Relaxed surfaces of Er3TlN (Pm-3m)

Miller indices refer to the conventional cell with roughly a = 4.8 Å. A slab's termination, or an adsorbate's site, needn't be the most stable one. Unless it was free, the lattice is the bulk crystal's, which may come from another functional.

A (100) slab (9 Er, 3 N and 3 Tl atoms), relaxed in r2SCAN with the first 5 atoms held:
15
Lattice="4.7267 0 0 0 4.7267 0 0 0 27.0968" pbc="T T F"
Tl 0 0 12.367
Er 2.363 2.363 12.367
Er 2.363 0 14.73
Er 0 2.363 14.73
N 2.363 2.363 14.73
Er 2.363 2.363 7.634
Tl 0 0 7.836
Er 2.363 0 9.972
Er 0 2.363 9.972
N 2.363 2.363 9.956
Tl 0 0 17.116
Er 2.363 2.363 17.111
N 2.363 2.363 19.401
Er 2.363 0 19.578
Er 0 2.363 19.578

A (110) slab (15 Er, 5 N and 5 Tl atoms), relaxed in r2SCAN:
25
Lattice="4.7267 0 0 0 6.6846 0 0 0 31.9915" pbc="T T F"
Er 2.363 1.824 7.894
Er 0 6.528 9.147
N 2.363 0.14 9.294
Tl 0 3.234 9.413
Er 2.363 4.88 10.78
Er 2.363 1.56 11.107
N 2.363 3.365 12.643
Tl 0 6.673 12.646
Er 0 3.38 12.665
Er 2.363 5.078 14.278
Er 2.363 1.729 14.361
Er 0 0.024 15.996
N 2.363 0.018 15.996
Tl 0 3.384 15.996
Er 2.363 1.729 17.63
Er 2.363 5.078 17.713
Er 0 3.38 19.326
N 2.363 3.365 19.349
Tl 0 6.673 19.346
Er 2.363 1.56 20.885
Er 2.363 4.88 21.211
Tl 0 3.234 22.578
N 2.363 0.14 22.697
Er 0 6.528 22.845
Er 2.363 1.824 24.098

A (211) slab (18 Er, 6 N and 6 Tl atoms), relaxed in r2SCAN:
30
Lattice="6.6846 0 0 0 8.1869 0 0 0 26.8581" pbc="T T F"
Er 5.344 8.005 7.718
Er 3.179 2.624 8.647
Tl 6.58 2.59 8.684
N 6.604 6.776 8.802
Er 1.804 5.613 9.169
Er 5.138 5.234 9.523
N 3.264 4.037 10.419
Tl 3.42 8.14 10.509
Er 0.118 8.152 10.58
Er 1.477 2.886 11.448
Er 4.862 2.598 11.575
Er 3.279 5.486 12.353
N 6.681 1.38 12.514
Tl 6.618 5.433 12.483
Er 1.801 0.12 13.38
Er 5.143 8.067 13.478
N 3.339 6.807 14.345
Tl 3.275 2.754 14.375
Er 6.622 2.701 14.505
Er 1.519 5.589 15.283
Er 4.819 5.301 15.41
Tl 0.078 0.047 16.349
Er 3.46 0.035 16.278
N 6.607 4.15 16.439
Er 1.795 2.953 17.335
Er 5.146 2.574 17.689
N 3.261 1.411 18.056
Tl 3.238 5.597 18.175
Er 6.522 5.563 18.211
Er 2.002 0.182 19.14

A (210) slab (36 Er, 12 N and 12 Tl atoms), relaxed in r2SCAN:
60
Lattice="9.4535 0 0 0 10.5693 0 0 0 27.9632" pbc="T T F"
Er 2.264 0.856 7.632
Tl 9.42 6.286 7.888
Er 9.241 9.434 8.42
Er 4.87 9.661 8.642
Er 7.214 4.086 8.749
Er 2.286 4.269 8.71
N 2.396 9.633 8.743
N 7.07 9.435 8.899
Er 2.352 7.445 9.523
Er 7.066 7.333 9.635
Tl 0.079 2.106 9.835
Tl 4.67 2.145 9.752
Er 7.171 0.126 10.714
N 7.088 5.191 10.731
N 2.373 5.279 10.737
Er 4.722 5.238 10.771
Er 2.307 10.546 10.844
Er 0.013 5.288 10.851
Tl 4.732 8.474 11.805
Er 2.37 3.163 11.898
Er 7.105 3.168 11.942
Tl 0.004 8.456 11.859
Er 2.379 6.402 12.836
Er 4.734 1.04 12.929
Er 7.09 6.345 12.872
Er 0.014 1.056 13.015
N 2.374 1.06 12.972
N 7.103 1.066 12.959
Er 7.104 9.497 13.919
Tl 0.01 4.23 14.005
Tl 4.737 4.225 13.958
Er 2.378 9.527 14.044
Er 4.741 7.4 14.948
Er 0.007 7.415 15.035
N 2.376 7.39 15.004
N 7.101 7.395 14.991
Er 2.363 2.111 15.091
Er 7.106 2.053 15.127
Er 2.378 5.287 16.021
Tl 4.731 -0.001 16.105
Er 7.097 5.292 16.065
Tl 0.006 10.551 16.158
Er 4.739 3.168 17.112
Er 7.034 8.478 17.12
N 7.099 3.177 17.226
Er 9.449 3.217 17.193
N 2.362 3.264 17.232
Er 2.444 8.33 17.249
Tl 4.806 6.35 18.128
Tl 9.396 6.31 18.211
Er 2.339 1.123 18.328
Er 7.079 1.01 18.44
N 2.343 9.589 19.064
Er 2.487 4.369 19.215
N 7.122 9.392 19.22
Er 7.013 4.187 19.253
Er 0.143 9.364 19.321
Er 4.514 9.591 19.543
Tl 4.693 2.17 20.075
Er 6.991 7.599 20.331
